Relaxed structures from a DFT study of WF6 adsorbed on bare β-Mo2N(001)

They can include metastable forms and reference structures, such as a clean host or a free molecule. Learned potentials proposed many of the starting structures, and made any amorphous part.

A slab (F6Mo64N32W), relaxed in r2SCAN+rVV10 with the first 48 atoms held:
103
Lattice="12.0144 0 0 0 12.0144 0 0 0 27" pbc="T T F"
Mo 3.004 0 5
Mo 9.011 0 5
Mo 0 3.004 5
Mo 6.007 3.004 5
Mo 3.004 6.007 5
Mo 9.011 6.007 5
Mo 0 9.011 5
Mo 6.007 9.011 5
N 4.505 1.502 5.111
N 10.513 1.502 5.111
N 1.502 4.505 5.111
N 7.509 4.505 5.111
N 4.505 7.509 5.111
N 10.513 7.509 5.111
N 1.502 10.513 5.111
N 7.509 10.513 5.111
Mo 0 0 5.221
Mo 6.007 0 5.221
Mo 3.004 3.004 5.221
Mo 9.011 3.004 5.221
Mo 0 6.007 5.221
Mo 6.007 6.007 5.221
Mo 3.004 9.011 5.221
Mo 9.011 9.011 5.221
Mo 1.502 1.502 6.975
Mo 7.509 1.502 6.975
Mo 4.505 4.505 6.975
Mo 10.513 4.505 6.975
Mo 1.502 7.509 6.975
Mo 7.509 7.509 6.975
Mo 4.505 10.513 6.975
Mo 10.513 10.513 6.975
N 3.004 0 7.085
N 9.011 0 7.085
N 0 3.004 7.085
N 6.007 3.004 7.085
N 3.004 6.007 7.085
N 9.011 6.007 7.085
N 0 9.011 7.085
N 6.007 9.011 7.085
Mo 4.505 1.502 7.196
Mo 10.513 1.502 7.196
Mo 1.502 4.505 7.196
Mo 7.509 4.505 7.196
Mo 4.505 7.509 7.196
Mo 10.513 7.509 7.196
Mo 1.502 10.513 7.196
Mo 7.509 10.513 7.196
N 1.504 1.506 9.067
N 7.512 1.502 9.067
Mo 3.012 3.013 9.067
N 4.502 4.514 9.095
N 10.515 4.501 9.064
Mo 6.022 6.023 9.076
N 1.501 7.512 9.073
N 7.515 7.516 9.062
N 4.503 10.513 9.074
N 10.514 10.514 9.098
Mo 0.017 0.014 9.207
Mo 9.016 2.997 9.183
Mo 12.005 6.021 9.167
Mo 3.001 9.012 9.188
Mo 8.996 9.007 9.183
Mo 6.02 12.002 9.174
Mo 9.014 0.001 9.307
Mo 5.993 3.001 9.31
Mo 12.008 2.98 9.31
Mo 3.044 6.021 9.31
Mo 9.013 6.001 9.294
Mo 0.009 9.016 9.309
Mo 5.997 9.003 9.303
Mo 2.982 12.004 9.314
Mo 4.539 1.485 10.931
Mo 7.53 4.518 10.931
Mo 10.487 1.499 10.963
Mo 1.442 4.529 10.951
Mo 10.487 4.512 11.047
Mo 4.52 7.512 10.952
Mo 10.509 7.513 10.957
Mo 1.497 10.485 10.97
Mo 7.507 10.513 10.966
Mo 1.411 1.379 11.11
Mo 7.506 1.492 11.051
Mo 1.514 7.496 11.056
Mo 7.558 7.535 11.056
Mo 4.503 10.48 11.058
Mo 10.492 10.488 11.081
N 2.897 2.927 11.157
Mo 4.561 4.507 11.187
N 6.032 6.034 11.222
N 11.972 6.038 11.333
N 6.02 11.983 11.342
N 8.998 3.001 11.371
N 3 8.998 11.378
N 9.01 9.015 11.387
N 11.94 11.94 11.402
F 4.383 1.797 13.005
F 1.268 4.044 13
F 1.91 1.762 13.137
W 3.199 3.467 13.167
F 5.104 4.188 13.21
F 3.062 5.226 13.857
F 3.459 3.011 14.979

A slab (F6Mo64N32W), relaxed in r2SCAN+rVV10 with the first 48 atoms held:
103
Lattice="12.0144 0 0 0 12.0144 0 0 0 27" pbc="T T F"
Mo 3.004 0 5
Mo 9.011 0 5
Mo 0 3.004 5
Mo 6.007 3.004 5
Mo 3.004 6.007 5
Mo 9.011 6.007 5
Mo 0 9.011 5
Mo 6.007 9.011 5
N 4.505 1.502 5.111
N 10.513 1.502 5.111
N 1.502 4.505 5.111
N 7.509 4.505 5.111
N 4.505 7.509 5.111
N 10.513 7.509 5.111
N 1.502 10.513 5.111
N 7.509 10.513 5.111
Mo 0 0 5.221
Mo 6.007 0 5.221
Mo 3.004 3.004 5.221
Mo 9.011 3.004 5.221
Mo 0 6.007 5.221
Mo 6.007 6.007 5.221
Mo 3.004 9.011 5.221
Mo 9.011 9.011 5.221
Mo 1.502 1.502 6.975
Mo 7.509 1.502 6.975
Mo 4.505 4.505 6.975
Mo 10.513 4.505 6.975
Mo 1.502 7.509 6.975
Mo 7.509 7.509 6.975
Mo 4.505 10.513 6.975
Mo 10.513 10.513 6.975
N 3.004 0 7.085
N 9.011 0 7.085
N 0 3.004 7.085
N 6.007 3.004 7.085
N 3.004 6.007 7.085
N 9.011 6.007 7.085
N 0 9.011 7.085
N 6.007 9.011 7.085
Mo 4.505 1.502 7.196
Mo 10.513 1.502 7.196
Mo 1.502 4.505 7.196
Mo 7.509 4.505 7.196
Mo 4.505 7.509 7.196
Mo 10.513 7.509 7.196
Mo 1.502 10.513 7.196
Mo 7.509 10.513 7.196
N 4.517 10.51 9.05
N 1.496 1.502 9.075
N 7.499 1.504 9.059
N 4.502 4.503 9.082
N 10.498 4.51 9.078
N 1.508 7.517 9.084
N 7.519 7.515 9.085
N 10.521 10.51 9.057
Mo 0.003 12.01 9.062
Mo 5.995 12.012 9.087
Mo 2.962 2.995 9.187
Mo 8.983 3.004 9.19
Mo 6.014 6.005 9.185
Mo 12.009 6.02 9.186
Mo 3.034 9.039 9.201
Mo 9.041 9.012 9.192
Mo 9.017 0.009 9.287
Mo 0 3.044 9.297
Mo 6.038 3.038 9.297
Mo 3 6.003 9.31
Mo 9.007 6.009 9.313
Mo 5.991 8.991 9.311
Mo 12.003 8.995 9.303
Mo 2.998 12.002 9.278
Mo 10.528 1.493 10.929
Mo 7.514 10.51 10.935
Mo 4.553 1.444 11.035
Mo 7.604 1.537 11.049
Mo 1.5 4.531 10.974
Mo 7.507 4.502 10.964
Mo 4.507 7.498 10.972
Mo 10.509 7.515 10.964
Mo 10.42 10.468 11.049
Mo 1.52 10.568 11.029
Mo 1.628 1.481 11.142
Mo 4.533 4.528 11.067
Mo 10.54 4.499 11.059
Mo 1.464 7.483 11.065
Mo 7.472 7.516 11.067
Mo 4.367 10.541 11.132
N 11.959 12.004 11.13
N 6.073 11.976 11.155
N 3.007 3.112 11.316
N 2.981 8.931 11.333
N 9.044 3.033 11.389
N 6.023 6 11.39
N 11.989 6.015 11.394
N 8.982 8.966 11.396
F 4.855 1.085 13.115
F 1.692 10.784 13.099
W 2.98 0.356 13.201
F 1.111 1.178 13.162
F 4.204 10.751 13.22
F 3.042 2.108 13.919
F 2.728 11.898 15.029

A slab (F6Mo64N32W), relaxed in r2SCAN+rVV10 with the first 48 atoms held:
103
Lattice="12.0144 0 0 0 12.0144 0 0 0 27" pbc="T T F"
Mo 3.004 0 5
Mo 9.011 0 5
Mo 0 3.004 5
Mo 6.007 3.004 5
Mo 3.004 6.007 5
Mo 9.011 6.007 5
Mo 0 9.011 5
Mo 6.007 9.011 5
N 4.505 1.502 5.111
N 10.513 1.502 5.111
N 1.502 4.505 5.111
N 7.509 4.505 5.111
N 4.505 7.509 5.111
N 10.513 7.509 5.111
N 1.502 10.513 5.111
N 7.509 10.513 5.111
Mo 0 0 5.221
Mo 6.007 0 5.221
Mo 3.004 3.004 5.221
Mo 9.011 3.004 5.221
Mo 0 6.007 5.221
Mo 6.007 6.007 5.221
Mo 3.004 9.011 5.221
Mo 9.011 9.011 5.221
Mo 1.502 1.502 6.975
Mo 7.509 1.502 6.975
Mo 4.505 4.505 6.975
Mo 10.513 4.505 6.975
Mo 1.502 7.509 6.975
Mo 7.509 7.509 6.975
Mo 4.505 10.513 6.975
Mo 10.513 10.513 6.975
N 3.004 0 7.085
N 9.011 0 7.085
N 0 3.004 7.085
N 6.007 3.004 7.085
N 3.004 6.007 7.085
N 9.011 6.007 7.085
N 0 9.011 7.085
N 6.007 9.011 7.085
Mo 4.505 1.502 7.196
Mo 10.513 1.502 7.196
Mo 1.502 4.505 7.196
Mo 7.509 4.505 7.196
Mo 4.505 7.509 7.196
Mo 10.513 7.509 7.196
Mo 1.502 10.513 7.196
Mo 7.509 10.513 7.196
Mo 0 0 9.041
N 1.506 1.506 9.065
N 7.508 1.504 9.07
N 4.506 4.506 9.098
N 10.517 4.506 9.069
N 1.504 7.508 9.07
N 7.5 7.5 9.063
Mo 8.988 8.988 9.084
N 4.506 10.517 9.069
N 10.517 10.517 9.136
Mo 6.003 0.008 9.184
Mo 2.992 2.992 9.208
Mo 9.003 3.012 9.174
Mo 0.007 6.003 9.184
Mo 6.013 6.013 9.181
Mo 3.012 9.003 9.173
Mo 3.014 0.019 9.308
Mo 0.019 3.014 9.308
Mo 6.009 3.003 9.306
Mo 3.002 6.009 9.306
Mo 9.023 6.013 9.3
Mo 6.013 9.022 9.3
Mo 11.995 9.01 9.304
Mo 9.011 11.997 9.305
Mo 10.495 1.547 10.948
Mo 10.503 7.486 10.934
Mo 1.548 10.496 10.949
Mo 7.485 10.503 10.933
Mo 4.533 1.509 10.967
Mo 1.509 4.533 10.967
Mo 7.512 4.51 10.963
Mo 4.51 7.511 10.963
N 0.123 0.123 11.106
Mo 7.508 1.509 11.052
Mo 1.618 1.618 11.104
Mo 4.535 4.535 11.081
Mo 10.522 4.523 11.053
Mo 1.508 7.508 11.052
Mo 7.473 7.474 11.056
Mo 4.522 10.521 11.053
N 8.973 8.973 11.242
Mo 10.44 10.444 11.188
N 8.99 3.038 11.34
N 3.038 8.989 11.339
N 6.017 0.006 11.375
N 3.089 3.088 11.403
N 0.006 6.017 11.375
N 6.01 6.01 11.387
F 1.146 1.147 13.134
F 10.765 1.418 13.078
F 1.437 10.772 13.079
W 11.664 11.653 13.082
F 11.306 9.669 13.183
F 9.678 11.276 13.17
F 11.601 11.602 14.965

A slab (F6Mo64N32W), relaxed in rev-vdW-DF2 with the first 48 atoms held:
103
Lattice="12.0456 0 0 0 12.0456 0 0 0 27.0702" pbc="T T F"
Mo 3.012 0 5.013
Mo 9.034 0 5.013
Mo 0 3.012 5.013
Mo 6.023 3.012 5.013
Mo 3.012 6.023 5.013
Mo 9.034 6.023 5.013
Mo 0 9.034 5.013
Mo 6.023 9.034 5.013
N 4.517 1.506 5.124
N 10.54 1.506 5.124
N 1.506 4.517 5.124
N 7.529 4.517 5.124
N 4.517 7.529 5.124
N 10.54 7.529 5.124
N 1.506 10.54 5.124
N 7.529 10.54 5.124
Mo 0 0 5.235
Mo 6.023 0 5.235
Mo 3.012 3.012 5.235
Mo 9.034 3.012 5.235
Mo 0 6.023 5.235
Mo 6.023 6.023 5.235
Mo 3.012 9.034 5.235
Mo 9.034 9.034 5.235
Mo 1.506 1.506 6.993
Mo 7.529 1.506 6.993
Mo 4.517 4.517 6.993
Mo 10.54 4.517 6.993
Mo 1.506 7.529 6.993
Mo 7.529 7.529 6.993
Mo 4.517 10.54 6.993
Mo 10.54 10.54 6.993
N 3.012 0 7.103
N 9.034 0 7.103
N 0 3.012 7.103
N 6.023 3.012 7.103
N 3.012 6.023 7.103
N 9.034 6.023 7.103
N 0 9.034 7.103
N 6.023 9.034 7.103
Mo 4.517 1.506 7.215
Mo 10.54 1.506 7.215
Mo 1.506 4.517 7.215
Mo 7.529 4.517 7.215
Mo 4.517 7.529 7.215
Mo 10.54 7.529 7.215
Mo 1.506 10.54 7.215
Mo 7.529 10.54 7.215
N 1.507 1.508 9.089
N 7.528 1.506 9.096
Mo 3.019 3.022 9.125
N 4.515 4.524 9.117
N 10.541 4.511 9.092
Mo 6.038 6.039 9.114
N 1.505 7.528 9.101
N 7.535 7.537 9.089
N 4.513 10.54 9.102
N 10.541 10.54 9.12
Mo 0.014 0.011 9.223
Mo 9.038 3.006 9.204
Mo 12.038 6.033 9.192
Mo 3.009 9.034 9.209
Mo 9.021 9.032 9.205
Mo 6.031 12.036 9.199
Mo 9.036 0.001 9.326
Mo 6.011 3.011 9.329
Mo 12.042 2.992 9.329
Mo 3.048 6.033 9.33
Mo 9.035 6.016 9.316
Mo 0.006 9.037 9.328
Mo 6.014 9.028 9.323
Mo 2.995 12.039 9.332
Mo 4.548 1.488 10.977
Mo 10.514 1.499 10.999
Mo 1.444 4.537 11.002
Mo 7.55 4.529 10.972
Mo 4.53 7.533 10.991
Mo 10.534 7.533 10.998
Mo 1.498 10.511 11.005
Mo 7.527 10.539 11.006
Mo 1.421 1.391 11.139
Mo 7.532 1.496 11.085
Mo 10.515 4.522 11.081
Mo 1.515 7.522 11.09
Mo 7.571 7.552 11.089
Mo 4.515 10.51 11.092
Mo 10.518 10.515 11.111
N 2.909 2.94 11.214
Mo 4.579 4.523 11.211
N 6.047 6.051 11.259
N 9.025 3.01 11.39
N 12.005 6.055 11.354
N 3.009 9.024 11.398
N 9.031 9.037 11.404
N 6.037 12.017 11.364
N 11.978 11.977 11.413
F 4.389 1.792 13.066
F 1.246 4.05 13.064
F 1.898 1.751 13.183
W 3.192 3.472 13.229
F 5.111 4.19 13.247
F 3.063 5.247 13.91
F 3.424 3.011 15.056

A slab (F6Mo64N32W), relaxed in vdW-DF2 with the first 48 atoms held:
103
Lattice="12.3616 0 0 0 12.3616 0 0 0 27.7803" pbc="T T F"
Mo 3.091 0 5.144
Mo 9.271 0 5.144
Mo 0 3.091 5.144
Mo 6.181 3.091 5.144
Mo 3.091 6.181 5.144
Mo 9.271 6.181 5.144
Mo 0 9.271 5.144
Mo 6.181 9.271 5.144
N 4.635 1.545 5.259
N 10.817 1.545 5.259
N 1.545 4.635 5.259
N 7.726 4.635 5.259
N 4.635 7.726 5.259
N 10.817 7.726 5.259
N 1.545 10.817 5.259
N 7.726 10.817 5.259
Mo 0 0 5.372
Mo 6.181 0 5.372
Mo 3.091 3.091 5.372
Mo 9.271 3.091 5.372
Mo 0 6.181 5.372
Mo 6.181 6.181 5.372
Mo 3.091 9.271 5.372
Mo 9.271 9.271 5.372
Mo 1.545 1.545 7.177
Mo 7.726 1.545 7.177
Mo 4.635 4.635 7.177
Mo 10.817 4.635 7.177
Mo 1.545 7.726 7.177
Mo 7.726 7.726 7.177
Mo 4.635 10.817 7.177
Mo 10.817 10.817 7.177
N 3.091 0 7.29
N 9.271 0 7.29
N 0 3.091 7.29
N 6.181 3.091 7.29
N 3.091 6.181 7.29
N 9.271 6.181 7.29
N 0 9.271 7.29
N 6.181 9.271 7.29
Mo 4.635 1.545 7.404
Mo 10.817 1.545 7.404
Mo 1.545 4.635 7.404
Mo 7.726 4.635 7.404
Mo 4.635 7.726 7.404
Mo 10.817 7.726 7.404
Mo 1.545 10.817 7.404
Mo 7.726 10.817 7.404
N 7.728 1.546 9.347
N 10.819 4.631 9.343
Mo 6.199 6.2 9.324
N 7.729 7.731 9.341
N 1.548 1.55 9.352
Mo 3.1 3.105 9.35
N 4.632 4.645 9.378
Mo 12.351 6.197 9.437
N 1.545 7.729 9.352
N 4.633 10.817 9.354
N 10.816 10.815 9.382
Mo 6.193 12.347 9.445
Mo 0.015 0.013 9.482
Mo 9.275 3.084 9.456
Mo 3.087 9.271 9.461
Mo 9.251 9.265 9.459
Mo 9.274 0 9.614
Mo 6.162 3.088 9.618
Mo 12.346 3.055 9.617
Mo 3.141 6.196 9.619
Mo 9.27 6.17 9.601
Mo 0.009 9.277 9.617
Mo 6.169 9.262 9.611
Mo 3.06 12.344 9.622
Mo 4.675 1.519 11.264
Mo 10.788 1.542 11.31
Mo 1.469 4.664 11.284
Mo 7.745 4.656 11.277
Mo 4.658 7.724 11.299
Mo 10.818 7.725 11.302
Mo 1.539 10.785 11.317
Mo 7.718 10.823 11.311
Mo 7.727 1.543 11.389
Mo 10.782 4.63 11.386
Mo 1.571 7.714 11.395
Mo 7.795 7.77 11.399
Mo 4.627 10.772 11.398
Mo 10.792 10.784 11.424
Mo 1.439 1.402 11.457
N 2.974 3.016 11.504
Mo 4.698 4.637 11.537
N 6.212 6.214 11.519
N 9.255 3.086 11.701
N 12.31 6.218 11.651
N 3.085 9.257 11.71
N 9.274 9.282 11.724
N 6.196 12.325 11.662
N 12.274 12.274 11.734
F 4.5 1.853 13.396
F 1.299 4.143 13.391
F 1.949 1.788 13.524
W 3.283 3.564 13.577
F 5.248 4.31 13.612
F 3.14 5.376 14.261
F 3.54 3.1 15.437
